Relaxed surfaces of PtSe (R-3m)

Miller indices refer to the conventional cell with roughly a = 3.8 Å, c = 20.3 Å. A slab's termination, or an adsorbate's site, needn't be the most stable one. Unless it was free, the lattice is the bulk crystal's, which may come from another functional.

A (0001) slab (4 Pt and 4 Se atoms), relaxed in r2SCAN:
8
Lattice="3.7591 0 0 -1.8795 3.2554 0 0 0 24.6985" pbc="T T F"
Se 0 0 7.134
Pt 0 2.17 8.243
Pt 1.88 1.085 9.847
Se 0 0 10.986
Se 0 2.17 13.712
Pt 1.88 1.085 14.851
Pt 0 0 16.455
Se 0 2.17 17.565
